Relaxed crystal structures

S (Pnnm), relaxed in HSE06+D3:
{"group": "Pnnm", "cell": {"a": 4.631, "b": 9.017, "c": 14.342}, "sites": [["S", "4e", 0, 0, 0.2269], ["S", "4g", 0.2361, 0.2789, 0], ["S", "8h", 0.0139, 0.6808, 0.1146], ["S", "8h", 0.2431, 0.8699, 0.1403]]}

Ag3AsS4 (Pmn21), relaxed in HSE06+D3:
{"group": "Pmn2_1", "cell": {"a": 7.695, "b": 6.893, "c": 6.552}, "sites": [["Ag", "2a", 0, 0.1467, 0], ["Ag", "4b", 0.2325, 0.3082, 0.4596], ["As", "2a", 0, 0.8125, 0.4813], ["S", "2a", 0, 0.1007, 0.6126], ["S", "2a", 0, 0.8113, 0.1514], ["S", "4b", 0.2302, 0.6577, 0.5846]]}

YIn3S6 (P21/m), relaxed in HSE06+D3:
{"group": "P2_1/m", "cell": {"a": 10.693, "b": 3.797, "c": 10.956, "beta": 111.78}, "sites": [["Y", "2e", 0.2023, 0.25, 0.0507], ["In", "2e", 0.333, 0.25, 0.4392], ["In", "2e", 0.5955, 0.25, 0.1705], ["In", "2e", 0.9839, 0.25, 0.7013], ["S", "2e", 0.106, 0.25, 0.4574], ["S", "2e", 0.24, 0.25, 0.7974], ["S", "2e", 0.5601, 0.25, 0.3947], ["S", "2e", 0.59, 0.25, 0.9277], ["S", "2e", 0.7614, 0.25, 0.7443], ["S", "2e", 0.9644, 0.25, 0.1029]]}

AgPtPS2 (Cmc21), relaxed in HSE06+D3:
{"group": "Cmc2_1", "cell": {"a": 3.629, "b": 17.058, "c": 5.668}, "sites": [["Ag", "4a", 0, 0.0352, 0], ["Pt", "4a", 0, 0.3113, 0.0063], ["P", "4a", 0, 0.2682, 0.3998], ["S", "4a", 0, 0.102, 0.6029], ["S", "4a", 0, 0.3651, 0.6226]]}

AgPtPS2 (P21/c), relaxed in HSE06+D3:
{"group": "P2_1/c", "cell": {"a": 12.037, "b": 5.49, "c": 5.576, "beta": 106.64}, "sites": [["Ag", "4e", 0.0946, 0.5469, 0.7252], ["Pt", "4e", 0.3394, 0.4952, 0.8066], ["P", "4e", 0.2957, 0.1121, 0.9], ["S", "4e", 0.3932, 0.8904, 0.7279], ["S", "4e", 0.1224, 0.023, 0.7241]]}

Li2SiOS2 (Cmc21), relaxed in HSE06+D3:
{"group": "Cmc2_1", "cell": {"a": 11.977, "b": 6.341, "c": 4.891}, "sites": [["Li", "8b", 0.154, 0.1741, 0], ["Si", "4a", 0, 0.364, 0.4157], ["O", "4a", 0, 0.4047, 0.0776], ["S", "8b", 0.1468, 0.2101, 0.5072]]}

AgMg2AlS4 (I-42m), relaxed in HSE06+D3:
{"group": "I-42m", "cell": {"a": 5.656, "c": 10.586}, "sites": [["Ag", "2a", 0, 0, 0], ["Mg", "4d", 0, 0.5, 0.25], ["Al", "2b", 0, 0, 0.5], ["S", "8i", 0.2271, 0.2271, 0.3767]]}

Na2SiOS2 (Cmc21), relaxed in HSE06+D3:
{"group": "Cmc2_1", "cell": {"a": 12.914, "b": 6.713, "c": 5.262}, "sites": [["Na", "8b", 0.1508, 0.188, 0.97], ["Si", "4a", 0, 0.3731, 0.4002], ["O", "4a", 0, 0.4248, 0.086], ["S", "8b", 0.1374, 0.2248, 0.4716]]}
